Relaxed surfaces of ZrTe5 (Cmcm)

Miller indices refer to the conventional cell with roughly a = 4.0 Å, b = 14.8 Å, c = 13.7 Å. A slab's termination, or an adsorbate's site, needn't be the most stable one. Unless it was free, the lattice is the bulk crystal's, which may come from another functional.

A (010) slab (20 Te and 4 Zr atoms), relaxed in r2SCAN+D4:
24
Lattice="4.031 0 0 0 13.7022 0 0 0 27.8803" pbc="T T F"
Te 0 8.905 7.488
Te 0 11.648 7.488
Te 2.016 3.426 8.999
Zr 2.016 10.277 9.181
Te 0 0.902 9.642
Te 0 5.949 9.642
Te 2.016 7.749 10.761
Te 2.016 12.805 10.761
Zr 0 3.426 11.222
Te 0 10.277 11.401
Te 2.016 2.053 12.914
Te 2.016 4.798 12.914
Te 2.016 8.904 14.967
Te 2.016 11.649 14.967
Te 0 3.426 16.48
Zr 0 10.277 16.659
Te 2.016 0.897 17.12
Te 2.016 5.954 17.12
Te 0 7.753 18.238
Te 0 12.801 18.238
Zr 2.016 3.426 18.7
Te 2.016 10.277 18.882
Te 0 2.054 20.393
Te 0 4.797 20.393

A (041) slab (30 Te and 6 Zr atoms), relaxed in r2SCAN+D4 with the first 18 atoms held:
36
Lattice="4.031 0 0 2.0155 28.404 0 0 0 29.9513" pbc="T T F"
Te 2.016 12.788 11.826
Te 2.016 18.851 12.392
Zr 4.031 14.558 13.093
Zr 2.016 21.703 13.255
Te 4.031 17.41 13.956
Te 4.031 23.472 14.522
Te 2.016 2.219 14.706
Te 4.031 7.898 14.714
Te 2.016 10.502 14.667
Te 2.016 15.142 15.237
Te 4.031 20.821 15.245
Te 4.031 12.538 15.284
Te 4.031 27.972 15.429
Te 2.016 5.631 15.995
Zr 4.031 1.338 16.696
Zr 2.016 8.483 16.858
Te 4.031 4.19 17.559
Te 4.031 10.252 18.125
Te 4.034 0.3 7.549
Te 2.018 26.053 8.276
Zr 4.033 27.798 9.565
Te 2.015 15.437 11.103
Te 4.032 21.128 11.112
Te 2.016 23.799 11.103
Te 4.034 0.11 11.556
Te 4.033 25.819 11.738
Te 2.014 22.988 18.309
Te 4.029 25.682 18.291
Te 4.031 7.602 18.846
Te 2.015 1.896 18.852
Te 2.015 27.698 18.884
Te 4.029 20.764 19.537
Zr 4.03 23.611 20.474
Te 2.013 19.413 21.059
Te 2.014 25.286 21.834
Te 2.014 22.524 22.323
